Relaxed structures from a DFT study of the aqueous cleavage of the Si-H bond of SiH(SiH3)2-H (a cluster model of silicon) by water (helped by NH3); 3 further explicit waters

They can include metastable forms and fragments. Learned potentials proposed many of the starting structures.

The reactants' complex (19 H, 1 N, 4 O and 3 Si atoms, singlet), relaxed in B3LYP-D4 in a continuum of water:
27
pbc="F F F"
Si -1.915 -2.675 -0.506
Si -1.786 -0.334 -0.629
Si -2.209 0.584 1.49
H -0.457 0.102 -1.126
O 1.693 -2.309 -1.243
N 0.072 3.297 -0.076
O 1.883 1.373 0.528
O 1.48 -1.228 1.267
O 2.671 0.258 -1.933
H -1.018 -3.199 0.555
H -3.311 -3.063 -0.164
H -1.557 -3.316 -1.798
H -2.819 0.153 -1.585
H -2.292 2.067 1.449
H -3.499 0.059 2.014
H -1.131 0.196 2.438
H -0.543 3.006 -0.841
H 1.57 -2.014 -0.306
H 2.356 -3.014 -1.198
H -0.537 3.571 0.698
H 0.548 4.146 -0.391
H 1.193 2.092 0.333
H 2.578 1.809 1.044
H 1.541 -0.26 1.07
H 0.672 -1.337 1.789
H 2.44 0.7 -1.086
H 2.376 -0.668 -1.794

The products' complex (19 H, 1 N, 4 O and 3 Si atoms, singlet), relaxed in B3LYP-D4 in a continuum of water:
27
pbc="F F F"
Si 0.587 3.056 -1.813
Si -0.48 1.499 -0.394
Si -2.566 0.982 -1.372
H -2.045 -0.676 2.559
O 2.775 -0.059 -1.364
N 1.234 -0.735 2.214
O 0.428 0.181 -0.139
O 0.412 -3.412 1.622
O -0.551 -2.213 -0.631
H -0.234 4.291 -1.971
H 1.92 3.472 -1.29
H 0.806 2.494 -3.176
H -0.783 2.238 0.878
H -3.367 2.218 -1.607
H -3.388 0.073 -0.523
H -2.389 0.312 -2.691
H 1.896 0.051 -0.899
H 3.328 0.655 -1.016
H 0.986 -1.748 2.172
H 2.245 -0.63 2.336
H 0.754 -0.298 3.006
H -0.177 -1.288 -0.493
H 0.916 -0.285 1.286
H -0.343 -3.732 2.139
H 0.021 -3.069 0.777
H -0.171 -2.522 -1.466
H -1.814 -0.856 1.856

An intermediate (19 H, 1 N, 4 O and 3 Si atoms, singlet), relaxed in B3LYP-D4 in a continuum of water:
27
pbc="F F F"
Si -0.353 0.096 -3.519
Si -0.536 1.481 -1.632
Si 1.371 1.607 -0.265
H -1.783 2.277 -1.398
O 1.012 -2.314 2.505
N 0.182 -2.144 -0.187
O 0.482 0.149 3.556
O -1.285 0.105 -0.488
O -1.585 0.971 2.013
H -1.184 0.607 -4.651
H 1.057 0.107 -4.011
H -0.726 -1.341 -3.346
H 0.089 2.642 -2.513
H 1.365 2.852 0.56
H 1.611 0.481 0.684
H 2.583 1.695 -1.133
H -1.483 0.659 1.065
H 0.52 -2.956 3.039
H -0.356 -2.971 -0.462
H 0.478 -2.236 0.814
H -0.416 -1.265 -0.314
H 1.015 -2.085 -0.781
H 1.241 0.724 3.376
H 0.823 -1.433 2.921
H -2.18 -0.144 -0.771
H -1.691 1.932 1.954
H -0.25 0.503 2.985
